Relaxed structures from a DFT study of these cases:
- a 2-atom Ag cluster on bare TiC(100)
- a single Ag adatom on bare TiC(100)
- a 3-atom Ag cluster on bare TiC(100)
- a 4-atom Ag cluster on bare TiC(100)
- a 5-atom Ag cluster on bare TiC(100)
- a 6-atom Ag cluster on bare TiC(100)

They can include metastable forms and reference structures, such as a clean host or a free molecule. Learned potentials proposed many of the starting structures, and made any amorphous part.

A slab (Ag4C52Ti52), relaxed in r2SCAN+rVV10 with the first 52 atoms held:
108
Lattice="11.0156 0 0 0 11.0156 0 0 0 25" pbc="T T F"
C 0 0 2
Ti 2.118 0.424 2
C 4.237 0.847 2
Ti 6.355 1.271 2
C 8.474 1.695 2
Ti 10.592 2.118 2
C 1.695 2.542 2
Ti 3.813 2.966 2
C 5.932 3.389 2
Ti 8.05 3.813 2
C 10.168 4.237 2
Ti 1.271 4.66 2
C 3.389 5.084 2
Ti 5.508 5.508 2
C 7.626 5.932 2
Ti 9.745 6.355 2
C 0.847 6.779 2
Ti 2.966 7.202 2
C 5.084 7.626 2
Ti 7.202 8.05 2
C 9.321 8.474 2
Ti 0.424 8.897 2
C 2.542 9.321 2
Ti 4.66 9.745 2
C 6.779 10.168 2
Ti 8.897 10.592 2
Ti 0 0 4.16
C 2.118 0.424 4.16
Ti 4.237 0.847 4.16
C 6.355 1.271 4.16
Ti 8.474 1.695 4.16
C 10.592 2.118 4.16
Ti 1.695 2.542 4.16
C 3.813 2.966 4.16
Ti 5.932 3.389 4.16
C 8.05 3.813 4.16
Ti 10.168 4.237 4.16
C 1.271 4.66 4.16
Ti 3.389 5.084 4.16
C 5.508 5.508 4.16
Ti 7.626 5.932 4.16
C 9.745 6.355 4.16
Ti 0.847 6.779 4.16
C 2.966 7.202 4.16
Ti 5.084 7.626 4.16
C 7.202 8.05 4.16
Ti 9.321 8.474 4.16
C 0.424 8.897 4.16
Ti 2.542 9.321 4.16
C 4.66 9.745 4.16
Ti 6.779 10.168 4.16
C 8.897 10.592 4.16
C 11.014 0.002 6.316
Ti 2.115 0.43 6.291
C 4.237 0.846 6.326
Ti 6.356 1.276 6.292
C 8.475 1.696 6.317
Ti 10.592 2.118 6.293
C 1.694 2.54 6.317
Ti 3.812 2.961 6.292
C 5.931 3.39 6.325
Ti 8.053 3.807 6.291
C 10.17 4.235 6.316
Ti 1.265 4.654 6.287
C 3.39 5.083 6.33
Ti 5.508 5.503 6.298
C 7.625 5.931 6.329
Ti 9.747 6.351 6.285
C 0.845 6.777 6.316
Ti 2.961 7.201 6.293
C 5.084 7.626 6.34
Ti 7.207 8.051 6.293
C 9.323 8.475 6.316
Ti 0.421 8.902 6.285
C 2.543 9.322 6.329
Ti 4.66 9.749 6.298
C 6.778 10.169 6.33
Ti 8.903 10.598 6.287
Ti 11.012 0.009 8.396
Ti 4.233 0.862 8.4
Ti 8.48 1.7 8.396
Ti 1.688 2.537 8.396
Ti 5.936 3.375 8.401
Ti 10.171 4.228 8.396
Ti 3.366 5.043 8.39
Ti 7.661 5.901 8.389
Ti 0.822 6.771 8.38
Ti 5.084 7.626 8.394
Ti 9.347 8.482 8.38
Ti 2.507 9.351 8.389
Ti 6.802 10.209 8.39
C 2.109 0.428 8.502
C 6.362 1.278 8.506
C 10.592 2.118 8.504
C 3.806 2.959 8.506
C 8.059 3.809 8.502
C 1.266 4.649 8.505
C 5.514 5.475 8.546
C 9.748 6.347 8.503
C 2.918 7.192 8.49
C 7.25 8.06 8.49
C 0.42 8.905 8.503
C 4.654 9.777 8.546
C 8.902 10.603 8.505
Ag 5.385 6.13 10.727
Ag 2.886 7.185 10.655
Ag 7.282 8.068 10.655
Ag 4.783 9.123 10.726

A slab (Ag4C52Ti52), relaxed in r2SCAN+rVV10 with the first 52 atoms held:
108
Lattice="11.0156 0 0 0 11.0156 0 0 0 25" pbc="T T F"
C 0 0 2
Ti 2.118 0.424 2
C 4.237 0.847 2
Ti 6.355 1.271 2
C 8.474 1.695 2
Ti 10.592 2.118 2
C 1.695 2.542 2
Ti 3.813 2.966 2
C 5.932 3.389 2
Ti 8.05 3.813 2
C 10.168 4.237 2
Ti 1.271 4.66 2
C 3.389 5.084 2
Ti 5.508 5.508 2
C 7.626 5.932 2
Ti 9.745 6.355 2
C 0.847 6.779 2
Ti 2.966 7.202 2
C 5.084 7.626 2
Ti 7.202 8.05 2
C 9.321 8.474 2
Ti 0.424 8.897 2
C 2.542 9.321 2
Ti 4.66 9.745 2
C 6.779 10.168 2
Ti 8.897 10.592 2
Ti 0 0 4.16
C 2.118 0.424 4.16
Ti 4.237 0.847 4.16
C 6.355 1.271 4.16
Ti 8.474 1.695 4.16
C 10.592 2.118 4.16
Ti 1.695 2.542 4.16
C 3.813 2.966 4.16
Ti 5.932 3.389 4.16
C 8.05 3.813 4.16
Ti 10.168 4.237 4.16
C 1.271 4.66 4.16
Ti 3.389 5.084 4.16
C 5.508 5.508 4.16
Ti 7.626 5.932 4.16
C 9.745 6.355 4.16
Ti 0.847 6.779 4.16
C 2.966 7.202 4.16
Ti 5.084 7.626 4.16
C 7.202 8.05 4.16
Ti 9.321 8.474 4.16
C 0.424 8.897 4.16
Ti 2.542 9.321 4.16
C 4.66 9.745 4.16
Ti 6.779 10.168 4.16
C 8.897 10.592 4.16
C 0.001 0 6.33
Ti 2.123 0.421 6.288
C 4.236 0.847 6.322
Ti 6.352 1.27 6.299
C 8.474 1.695 6.35
Ti 10.595 2.119 6.299
C 1.696 2.543 6.322
Ti 3.808 2.968 6.288
C 5.931 3.39 6.33
Ti 8.049 3.816 6.3
C 10.168 4.238 6.33
Ti 1.277 4.666 6.289
C 3.387 5.085 6.317
Ti 5.503 5.514 6.29
C 7.625 5.932 6.323
Ti 9.747 6.36 6.289
C 0.849 6.781 6.317
Ti 2.966 7.202 6.292
C 5.083 7.624 6.317
Ti 7.2 8.045 6.289
C 9.322 8.473 6.323
Ti 0.429 8.891 6.29
C 2.544 9.319 6.317
Ti 4.654 9.739 6.289
C 6.779 10.167 6.33
Ti 8.898 10.589 6.3
Ti 4.217 0.841 8.39
Ti 8.473 1.695 8.418
Ti 1.714 2.548 8.39
Ti 5.889 3.42 8.386
Ti 10.198 4.28 8.387
Ti 3.384 5.093 8.395
Ti 7.62 5.95 8.393
Ti 0.856 6.784 8.395
Ti 5.076 7.621 8.395
Ti 9.327 8.455 8.393
Ti 2.547 9.312 8.395
Ti 6.749 10.125 8.387
Ti 0.043 10.985 8.387
C 2.123 0.415 8.503
C 6.31 1.262 8.508
C 10.637 2.128 8.508
C 3.808 2.974 8.504
C 8.041 3.856 8.514
C 1.276 4.672 8.502
C 5.497 5.512 8.502
C 9.753 6.36 8.504
C 2.966 7.202 8.503
C 7.194 8.044 8.504
C 0.435 8.892 8.502
C 4.656 9.733 8.502
C 8.906 10.548 8.514
Ag 6.56 1.312 10.678
Ag 10.386 2.078 10.678
Ag 8.105 3.531 10.685
Ag 8.841 10.874 10.685

A slab (Ag4C52Ti52), relaxed in r2SCAN+rVV10 with the first 52 atoms held:
108
Lattice="11.0156 0 0 0 11.0156 0 0 0 25" pbc="T T F"
C 0 0 2
Ti 2.118 0.424 2
C 4.237 0.847 2
Ti 6.355 1.271 2
C 8.474 1.695 2
Ti 10.592 2.118 2
C 1.695 2.542 2
Ti 3.813 2.966 2
C 5.932 3.389 2
Ti 8.05 3.813 2
C 10.168 4.237 2
Ti 1.271 4.66 2
C 3.389 5.084 2
Ti 5.508 5.508 2
C 7.626 5.932 2
Ti 9.745 6.355 2
C 0.847 6.779 2
Ti 2.966 7.202 2
C 5.084 7.626 2
Ti 7.202 8.05 2
C 9.321 8.474 2
Ti 0.424 8.897 2
C 2.542 9.321 2
Ti 4.66 9.745 2
C 6.779 10.168 2
Ti 8.897 10.592 2
Ti 0 0 4.16
C 2.118 0.424 4.16
Ti 4.237 0.847 4.16
C 6.355 1.271 4.16
Ti 8.474 1.695 4.16
C 10.592 2.118 4.16
Ti 1.695 2.542 4.16
C 3.813 2.966 4.16
Ti 5.932 3.389 4.16
C 8.05 3.813 4.16
Ti 10.168 4.237 4.16
C 1.271 4.66 4.16
Ti 3.389 5.084 4.16
C 5.508 5.508 4.16
Ti 7.626 5.932 4.16
C 9.745 6.355 4.16
Ti 0.847 6.779 4.16
C 2.966 7.202 4.16
Ti 5.084 7.626 4.16
C 7.202 8.05 4.16
Ti 9.321 8.474 4.16
C 0.424 8.897 4.16
Ti 2.542 9.321 4.16
C 4.66 9.745 4.16
Ti 6.779 10.168 4.16
C 8.897 10.592 4.16
C -0.001 -0.001 6.333
Ti 2.126 0.421 6.291
C 4.236 0.847 6.32
Ti 6.346 1.269 6.289
C 8.473 1.694 6.329
Ti 10.599 2.119 6.297
C 1.697 2.543 6.323
Ti 3.812 2.967 6.29
C 5.932 3.392 6.325
Ti 8.045 3.822 6.291
C 10.166 4.238 6.334
Ti 1.278 4.666 6.291
C 3.388 5.085 6.319
Ti 5.504 5.511 6.295
C 7.625 5.928 6.329
Ti 9.745 6.359 6.294
C 0.848 6.781 6.321
Ti 2.967 7.203 6.294
C 5.083 7.625 6.319
Ti 7.199 8.05 6.295
C 9.319 8.476 6.33
Ti 0.428 8.891 6.295
C 2.544 9.32 6.319
Ti 4.655 9.741 6.292
C 6.78 10.165 6.325
Ti 8.896 10.582 6.291
Ti 4.235 0.844 8.394
Ti 8.443 1.688 8.357
Ti 1.722 2.547 8.389
Ti 5.899 3.394 8.391
Ti 10.194 4.274 8.392
Ti 3.39 5.091 8.397
Ti 7.614 5.952 8.403
Ti 0.856 6.783 8.397
Ti 5.078 7.623 8.396
Ti 9.322 8.453 8.403
Ti 2.548 9.315 8.397
Ti 6.747 10.154 8.392
Ti 0.038 10.989 8.391
C 2.127 0.416 8.506
C 6.342 1.268 8.5
C 10.632 2.126 8.497
C 3.814 2.968 8.501
C 8.033 3.831 8.54
C 1.277 4.671 8.506
C 5.497 5.512 8.505
C 9.749 6.36 8.506
C 2.966 7.204 8.504
C 7.194 8.042 8.508
C 0.431 8.895 8.504
C 4.659 9.741 8.503
C 8.889 10.569 8.539
Ag 10.555 2.111 10.644
Ag 8.741 0.021 10.658
Ag 8.077 3.34 10.658
Ag 8.854 1.769 12.73

A slab (Ag4C52Ti52), relaxed in r2SCAN+rVV10 with the first 52 atoms held:
108
Lattice="11.0156 0 0 0 11.0156 0 0 0 25" pbc="T T F"
C 0 0 2
Ti 2.118 0.424 2
C 4.237 0.847 2
Ti 6.355 1.271 2
C 8.474 1.695 2
Ti 10.592 2.118 2
C 1.695 2.542 2
Ti 3.813 2.966 2
C 5.932 3.389 2
Ti 8.05 3.813 2
C 10.168 4.237 2
Ti 1.271 4.66 2
C 3.389 5.084 2
Ti 5.508 5.508 2
C 7.626 5.932 2
Ti 9.745 6.355 2
C 0.847 6.779 2
Ti 2.966 7.202 2
C 5.084 7.626 2
Ti 7.202 8.05 2
C 9.321 8.474 2
Ti 0.424 8.897 2
C 2.542 9.321 2
Ti 4.66 9.745 2
C 6.779 10.168 2
Ti 8.897 10.592 2
Ti 0 0 4.16
C 2.118 0.424 4.16
Ti 4.237 0.847 4.16
C 6.355 1.271 4.16
Ti 8.474 1.695 4.16
C 10.592 2.118 4.16
Ti 1.695 2.542 4.16
C 3.813 2.966 4.16
Ti 5.932 3.389 4.16
C 8.05 3.813 4.16
Ti 10.168 4.237 4.16
C 1.271 4.66 4.16
Ti 3.389 5.084 4.16
C 5.508 5.508 4.16
Ti 7.626 5.932 4.16
C 9.745 6.355 4.16
Ti 0.847 6.779 4.16
C 2.966 7.202 4.16
Ti 5.084 7.626 4.16
C 7.202 8.05 4.16
Ti 9.321 8.474 4.16
C 0.424 8.897 4.16
Ti 2.542 9.321 4.16
C 4.66 9.745 4.16
Ti 6.779 10.168 4.16
C 8.897 10.592 4.16
C 11.014 0.001 6.333
Ti 2.126 0.429 6.291
C 4.235 0.848 6.318
Ti 6.352 1.274 6.295
C 8.473 1.691 6.329
Ti 10.592 2.122 6.294
C 1.696 2.544 6.319
Ti 3.814 2.966 6.294
C 5.931 3.388 6.318
Ti 8.047 3.813 6.295
C 10.167 4.239 6.33
Ti 1.275 4.654 6.295
C 3.391 5.083 6.318
Ti 5.503 5.504 6.292
C 7.629 5.929 6.325
Ti 9.744 6.344 6.288
C 0.846 6.778 6.332
Ti 2.973 7.2 6.291
C 5.084 7.625 6.319
Ti 7.193 8.047 6.288
C 9.32 8.473 6.325
Ti 0.431 8.899 6.294
C 2.544 9.322 6.322
Ti 4.659 9.746 6.29
C 6.78 10.17 6.325
Ti 8.892 10.602 6.288
Ti 9.295 8.468 8.348
Ti 0.024 0.037 8.392
Ti 4.237 0.854 8.397
Ti 8.462 1.715 8.404
Ti 1.703 2.546 8.397
Ti 5.925 3.387 8.397
Ti 10.17 4.216 8.404
Ti 3.395 5.078 8.398
Ti 7.596 5.916 8.393
Ti 0.884 6.752 8.391
Ti 5.082 7.622 8.396
Ti 2.57 9.327 8.39
Ti 6.747 10.173 8.392
C 2.124 0.434 8.505
C 6.344 1.275 8.504
C 10.596 2.124 8.506
C 3.813 2.967 8.503
C 8.042 3.805 8.507
C 1.278 4.657 8.503
C 5.507 5.504 8.502
C 9.738 6.334 8.546
C 2.974 7.195 8.506
C 7.19 8.046 8.503
C 0.462 8.905 8.497
C 4.662 9.747 8.5
C 8.883 10.609 8.546
Ag 0.4 8.892 10.646
Ag 9.525 6.865 10.655
Ag 8.891 10.036 10.655
Ag 9.733 8.556 12.76

A slab (Ag4C52Ti52), relaxed in RPBE with the first 52 atoms held:
108
Lattice="11.0156 0 0 0 11.0156 0 0 0 25" pbc="T T F"
C 0 0 2
Ti 2.118 0.424 2
C 4.237 0.847 2
Ti 6.355 1.271 2
C 8.474 1.695 2
Ti 10.592 2.118 2
C 1.695 2.542 2
Ti 3.813 2.966 2
C 5.932 3.389 2
Ti 8.05 3.813 2
C 10.168 4.237 2
Ti 1.271 4.66 2
C 3.389 5.084 2
Ti 5.508 5.508 2
C 7.626 5.932 2
Ti 9.745 6.355 2
C 0.847 6.779 2
Ti 2.966 7.202 2
C 5.084 7.626 2
Ti 7.202 8.05 2
C 9.321 8.474 2
Ti 0.424 8.897 2
C 2.542 9.321 2
Ti 4.66 9.745 2
C 6.779 10.168 2
Ti 8.897 10.592 2
Ti 0 0 4.16
C 2.118 0.424 4.16
Ti 4.237 0.847 4.16
C 6.355 1.271 4.16
Ti 8.474 1.695 4.16
C 10.592 2.118 4.16
Ti 1.695 2.542 4.16
C 3.813 2.966 4.16
Ti 5.932 3.389 4.16
C 8.05 3.813 4.16
Ti 10.168 4.237 4.16
C 1.271 4.66 4.16
Ti 3.389 5.084 4.16
C 5.508 5.508 4.16
Ti 7.626 5.932 4.16
C 9.745 6.355 4.16
Ti 0.847 6.779 4.16
C 2.966 7.202 4.16
Ti 5.084 7.626 4.16
C 7.202 8.05 4.16
Ti 9.321 8.474 4.16
C 0.424 8.897 4.16
Ti 2.542 9.321 4.16
C 4.66 9.745 4.16
Ti 6.779 10.168 4.16
C 8.897 10.592 4.16
C 11.014 0.002 6.342
Ti 2.116 0.429 6.317
Ti 6.356 1.275 6.318
C 8.475 1.697 6.343
Ti 10.592 2.118 6.317
C 1.694 2.54 6.343
Ti 3.812 2.962 6.318
Ti 8.052 3.808 6.317
C 10.17 4.235 6.342
Ti 1.266 4.654 6.313
Ti 5.508 5.505 6.328
Ti 9.747 6.351 6.311
C 0.846 6.777 6.343
Ti 2.963 7.202 6.324
Ti 7.205 8.051 6.324
C 9.322 8.475 6.343
Ti 0.421 8.901 6.311
Ti 4.66 9.747 6.328
Ti 8.902 10.598 6.313
C 4.237 0.846 6.353
C 5.931 3.391 6.353
C 3.39 5.083 6.361
C 7.625 5.931 6.36
C 5.084 7.626 6.382
C 2.544 9.321 6.36
C 6.778 10.169 6.361
Ti 11.013 0.009 8.444
Ti 8.481 1.699 8.445
Ti 1.688 2.537 8.445
Ti 10.171 4.227 8.444
Ti 3.366 5.045 8.448
Ti 7.661 5.903 8.447
Ti 0.822 6.771 8.431
Ti 9.346 8.481 8.431
Ti 2.507 9.35 8.447
Ti 6.802 10.207 8.448
Ti 4.233 0.862 8.451
Ti 5.936 3.375 8.451
Ti 5.084 7.626 8.477
C 2.108 0.429 8.573
C 6.363 1.279 8.577
C 10.592 2.118 8.575
C 3.805 2.958 8.577
C 8.06 3.808 8.573
C 1.264 4.647 8.574
C 5.515 5.473 8.626
C 9.751 6.346 8.572
C 2.919 7.192 8.574
C 7.25 8.061 8.574
C 0.417 8.906 8.572
C 4.653 9.779 8.626
C 8.904 10.605 8.574
Ag 2.837 7.174 10.796
Ag 7.331 8.079 10.796
Ag 5.396 6.076 10.875
Ag 4.772 9.176 10.875

A slab (Ag4C52Ti52), relaxed in PBEsol with the first 52 atoms held:
108
Lattice="11.0156 0 0 0 11.0156 0 0 0 25" pbc="T T F"
C 0 0 2
Ti 2.118 0.424 2
C 4.237 0.847 2
Ti 6.355 1.271 2
C 8.474 1.695 2
Ti 10.592 2.118 2
C 1.695 2.542 2
Ti 3.813 2.966 2
C 5.932 3.389 2
Ti 8.05 3.813 2
C 10.168 4.237 2
Ti 1.271 4.66 2
C 3.389 5.084 2
Ti 5.508 5.508 2
C 7.626 5.932 2
Ti 9.745 6.355 2
C 0.847 6.779 2
Ti 2.966 7.202 2
C 5.084 7.626 2
Ti 7.202 8.05 2
C 9.321 8.474 2
Ti 0.424 8.897 2
C 2.542 9.321 2
Ti 4.66 9.745 2
C 6.779 10.168 2
Ti 8.897 10.592 2
Ti 0 0 4.16
C 2.118 0.424 4.16
Ti 4.237 0.847 4.16
C 6.355 1.271 4.16
Ti 8.474 1.695 4.16
C 10.592 2.118 4.16
Ti 1.695 2.542 4.16
C 3.813 2.966 4.16
Ti 5.932 3.389 4.16
C 8.05 3.813 4.16
Ti 10.168 4.237 4.16
C 1.271 4.66 4.16
Ti 3.389 5.084 4.16
C 5.508 5.508 4.16
Ti 7.626 5.932 4.16
C 9.745 6.355 4.16
Ti 0.847 6.779 4.16
C 2.966 7.202 4.16
Ti 5.084 7.626 4.16
C 7.202 8.05 4.16
Ti 9.321 8.474 4.16
C 0.424 8.897 4.16
Ti 2.542 9.321 4.16
C 4.66 9.745 4.16
Ti 6.779 10.168 4.16
C 8.897 10.592 4.16
C 11.014 0.002 6.29
Ti 2.115 0.43 6.27
C 4.237 0.847 6.299
Ti 6.356 1.276 6.271
C 8.475 1.696 6.291
Ti 10.592 2.118 6.27
C 1.694 2.54 6.291
Ti 3.812 2.961 6.271
C 5.931 3.39 6.299
Ti 8.053 3.807 6.27
C 10.17 4.235 6.29
Ti 1.265 4.654 6.268
C 3.389 5.082 6.305
Ti 5.508 5.502 6.28
C 7.626 5.93 6.305
Ti 9.747 6.351 6.266
C 0.845 6.777 6.292
Ti 2.961 7.201 6.273
C 5.084 7.626 6.312
Ti 7.207 8.051 6.274
C 9.324 8.475 6.292
Ti 0.421 8.901 6.266
C 2.542 9.322 6.305
Ti 4.66 9.75 6.281
C 6.779 10.17 6.305
Ti 8.903 10.598 6.268
Ti 11.013 0.01 8.35
Ti 10.171 4.227 8.35
Ti 0.821 6.771 8.341
Ti 9.348 8.482 8.341
Ti 4.232 0.864 8.356
Ti 8.481 1.699 8.35
Ti 1.688 2.538 8.35
Ti 5.936 3.373 8.356
Ti 3.365 5.043 8.352
Ti 7.661 5.9 8.351
C 2.912 7.191 8.441
Ti 5.084 7.626 8.351
C 7.256 8.061 8.442
Ti 2.507 9.353 8.351
Ti 6.803 10.21 8.352
C 2.108 0.43 8.463
C 6.363 1.278 8.466
C 10.592 2.118 8.464
C 3.805 2.958 8.466
C 8.061 3.807 8.463
C 1.264 4.647 8.465
C 5.515 5.467 8.504
C 9.749 6.345 8.464
C 0.419 8.907 8.464
C 4.653 9.785 8.504
C 8.905 10.605 8.466
Ag 5.387 6.121 10.633
Ag 2.913 7.19 10.561
Ag 7.255 8.063 10.561
Ag 4.782 9.131 10.633

A slab (Ag4C52Ti52), relaxed in RPBE with the first 52 atoms held:
108
Lattice="11.0156 0 0 0 11.0156 0 0 0 25" pbc="T T F"
C 0 0 2
Ti 2.118 0.424 2
C 4.237 0.847 2
Ti 6.355 1.271 2
C 8.474 1.695 2
Ti 10.592 2.118 2
C 1.695 2.542 2
Ti 3.813 2.966 2
C 5.932 3.389 2
Ti 8.05 3.813 2
C 10.168 4.237 2
Ti 1.271 4.66 2
C 3.389 5.084 2
Ti 5.508 5.508 2
C 7.626 5.932 2
Ti 9.745 6.355 2
C 0.847 6.779 2
Ti 2.966 7.202 2
C 5.084 7.626 2
Ti 7.202 8.05 2
C 9.321 8.474 2
Ti 0.424 8.897 2
C 2.542 9.321 2
Ti 4.66 9.745 2
C 6.779 10.168 2
Ti 8.897 10.592 2
Ti 0 0 4.16
C 2.118 0.424 4.16
Ti 4.237 0.847 4.16
C 6.355 1.271 4.16
Ti 8.474 1.695 4.16
C 10.592 2.118 4.16
Ti 1.695 2.542 4.16
C 3.813 2.966 4.16
Ti 5.932 3.389 4.16
C 8.05 3.813 4.16
Ti 10.168 4.237 4.16
C 1.271 4.66 4.16
Ti 3.389 5.084 4.16
C 5.508 5.508 4.16
Ti 7.626 5.932 4.16
C 9.745 6.355 4.16
Ti 0.847 6.779 4.16
C 2.966 7.202 4.16
Ti 5.084 7.626 4.16
C 7.202 8.05 4.16
Ti 9.321 8.474 4.16
C 0.424 8.897 4.16
Ti 2.542 9.321 4.16
C 4.66 9.745 4.16
Ti 6.779 10.168 4.16
C 8.897 10.592 4.16
Ti 2.125 0.428 6.316
C 4.235 0.848 6.346
Ti 6.353 1.274 6.32
Ti 10.592 2.121 6.32
C 1.696 2.544 6.347
Ti 3.814 2.966 6.317
C 5.931 3.389 6.346
Ti 8.047 3.814 6.32
Ti 1.274 4.655 6.32
C 3.391 5.083 6.346
Ti 5.503 5.504 6.316
Ti 9.744 6.347 6.314
Ti 2.972 7.2 6.316
C 5.083 7.625 6.347
Ti 7.195 8.048 6.316
Ti 0.429 8.898 6.323
Ti 4.66 9.746 6.314
Ti 8.893 10.6 6.314
C 11.013 0 6.366
C 8.473 1.691 6.358
C 10.166 4.24 6.359
C 7.629 5.929 6.355
C 0.845 6.779 6.365
C 9.321 8.474 6.364
C 2.543 9.321 6.352
C 6.781 10.171 6.355
Ti 4.237 0.854 8.448
Ti 1.703 2.546 8.448
Ti 5.925 3.387 8.447
Ti 3.395 5.078 8.449
Ti 7.596 5.917 8.447
Ti 0.883 6.753 8.449
Ti 5.082 7.623 8.445
Ti 9.294 8.468 8.422
Ti 2.571 9.326 8.443
Ti 6.748 10.173 8.447
Ti 0.024 0.035 8.451
Ti 8.462 1.716 8.456
Ti 10.17 4.216 8.457
C 2.126 0.436 8.574
C 6.343 1.277 8.572
C 10.597 2.125 8.575
C 3.814 2.967 8.574
C 8.041 3.804 8.576
C 1.28 4.656 8.572
C 5.506 5.503 8.572
C 9.736 6.334 8.635
C 2.976 7.194 8.574
C 7.185 8.045 8.564
C 0.462 8.905 8.581
C 4.662 9.748 8.57
C 8.882 10.608 8.634
Ag 9.542 6.814 10.808
Ag 0.457 8.904 10.782
Ag 8.888 10.09 10.807
Ag 9.773 8.564 12.996

A slab (Ag4C52Ti52), relaxed in PBEsol with the first 52 atoms held:
108
Lattice="11.0156 0 0 0 11.0156 0 0 0 25" pbc="T T F"
C 0 0 2
Ti 2.118 0.424 2
C 4.237 0.847 2
Ti 6.355 1.271 2
C 8.474 1.695 2
Ti 10.592 2.118 2
C 1.695 2.542 2
Ti 3.813 2.966 2
C 5.932 3.389 2
Ti 8.05 3.813 2
C 10.168 4.237 2
Ti 1.271 4.66 2
C 3.389 5.084 2
Ti 5.508 5.508 2
C 7.626 5.932 2
Ti 9.745 6.355 2
C 0.847 6.779 2
Ti 2.966 7.202 2
C 5.084 7.626 2
Ti 7.202 8.05 2
C 9.321 8.474 2
Ti 0.424 8.897 2
C 2.542 9.321 2
Ti 4.66 9.745 2
C 6.779 10.168 2
Ti 8.897 10.592 2
Ti 0 0 4.16
C 2.118 0.424 4.16
Ti 4.237 0.847 4.16
C 6.355 1.271 4.16
Ti 8.474 1.695 4.16
C 10.592 2.118 4.16
Ti 1.695 2.542 4.16
C 3.813 2.966 4.16
Ti 5.932 3.389 4.16
C 8.05 3.813 4.16
Ti 10.168 4.237 4.16
C 1.271 4.66 4.16
Ti 3.389 5.084 4.16
C 5.508 5.508 4.16
Ti 7.626 5.932 4.16
C 9.745 6.355 4.16
Ti 0.847 6.779 4.16
C 2.966 7.202 4.16
Ti 5.084 7.626 4.16
C 7.202 8.05 4.16
Ti 9.321 8.474 4.16
C 0.424 8.897 4.16
Ti 2.542 9.321 4.16
C 4.66 9.745 4.16
Ti 6.779 10.168 4.16
C 8.897 10.592 4.16
C 11.014 0.002 6.308
Ti 2.126 0.428 6.27
C 4.235 0.848 6.292
Ti 6.352 1.274 6.273
C 8.473 1.692 6.302
Ti 10.592 2.122 6.273
C 1.696 2.544 6.293
Ti 3.814 2.966 6.27
C 5.93 3.389 6.292
Ti 8.046 3.813 6.273
C 10.166 4.239 6.303
Ti 1.275 4.654 6.273
C 3.391 5.083 6.292
Ti 5.503 5.504 6.27
C 7.628 5.929 6.299
Ti 9.744 6.345 6.27
C 0.847 6.777 6.307
Ti 2.973 7.2 6.27
C 5.083 7.625 6.293
Ti 7.193 8.048 6.268
C 9.32 8.473 6.298
Ti 0.431 8.898 6.275
C 2.544 9.322 6.297
Ti 4.66 9.746 6.269
C 6.78 10.171 6.3
Ti 8.892 10.602 6.27
Ti 5.082 7.623 8.349
Ti 9.294 8.468 8.309
Ti 2.571 9.327 8.349
Ti 0.024 0.037 8.352
Ti 4.238 0.854 8.351
Ti 8.462 1.716 8.358
Ti 1.703 2.546 8.351
Ti 5.925 3.388 8.351
Ti 10.17 4.215 8.359
Ti 3.395 5.078 8.351
Ti 7.595 5.917 8.351
Ti 0.884 6.751 8.351
Ti 6.747 10.174 8.351
C 2.126 0.436 8.467
C 6.343 1.277 8.466
C 10.597 2.125 8.467
C 3.814 2.967 8.465
C 8.041 3.805 8.469
C 1.279 4.656 8.465
C 5.505 5.503 8.464
C 9.736 6.328 8.502
C 2.976 7.194 8.467
C 7.185 8.045 8.463
C 0.467 8.906 8.45
C 4.662 9.748 8.462
C 8.879 10.613 8.502
Ag 9.549 6.861 10.574
Ag 0.392 8.89 10.557
Ag 8.912 10.049 10.573
Ag 9.739 8.557 12.657
